Relaxed point defects in Pt5Zn2AlSi7 (R3m)

Each is one defect in a periodic cell, named by the atoms that it adds and removes. Nearby atoms may have rearranged, and its site needn't be the most stable one. Unless it was free, the lattice is the bulk crystal's, which may come from another functional.

One interstitial He atom (Al4HePt20Si28Zn8), relaxed in r2SCAN with the lattice free:
61
Lattice="-4.0729 -7.0544 0 0 14.1088 0 0 23.5147 -16.9086" pbc="T T T"
Zn -0.015 32.895 -15.852
Zn -2.049 22.315 -15.839
Zn -0.015 25.838 -15.839
Zn -2.053 29.37 -15.839
Zn -2.053 19.963 -14.458
Zn -0.015 23.49 -14.451
Zn -2.049 27.018 -14.458
Zn -0.015 30.542 -14.458
Pt -2.034 15.249 -13.214
Pt -0.015 18.787 -13.236
Pt -2.068 22.304 -13.214
Pt -0.015 25.861 -13.214
Si -2.032 17.622 -12.624
Si -0.015 21.116 -12.624
Si -2.071 24.677 -12.624
Si -0.015 28.192 -12.574
He -0.015 23.49 -11.653
Si -2.029 15.247 -10.805
Si -0.015 18.787 -10.83
Si -2.073 22.301 -10.805
Si -0.015 25.867 -10.805
Pt -2.059 10.561 -10.019
Pt -0.015 14.084 -9.998
Pt -2.043 17.615 -10.019
Pt -0.015 21.129 -10.019
Si -2.055 12.906 -9.111
Si -0.015 16.44 -9.111
Si -2.047 19.96 -9.111
Si -0.015 23.49 -9.096
Al -2.051 10.557 -7.489
Al -0.015 14.084 -7.476
Al -2.051 17.611 -7.489
Al -0.015 21.138 -7.489
Pt -2.05 5.853 -6.599
Pt -0.015 9.381 -6.596
Pt -2.053 12.907 -6.599
Pt -0.015 16.437 -6.599
Si -2.051 8.205 -5.87
Si -0.015 11.732 -5.87
Si -2.051 15.259 -5.87
Si -0.015 18.787 -5.871
Si -2.051 5.854 -4.158
Si -0.015 9.381 -4.156
Si -2.051 12.908 -4.158
Si -0.015 16.435 -4.158
Pt -2.051 1.151 -3.359
Pt -0.015 4.678 -3.362
Pt -2.051 8.205 -3.359
Pt -0.015 11.732 -3.359
Si -2.05 3.502 -2.546
Si -0.015 7.029 -2.546
Si -2.052 10.557 -2.546
Si -0.015 14.084 -2.543
Si -2.05 1.15 -0.778
Si -0.015 4.678 -0.785
Si -2.052 8.205 -0.778
Si -0.015 11.733 -0.778
Pt -2.049 3.503 -0.164
Pt -0.015 7.027 -0.164
Pt -2.053 10.558 -0.164
Pt -0.015 14.084 -0.161
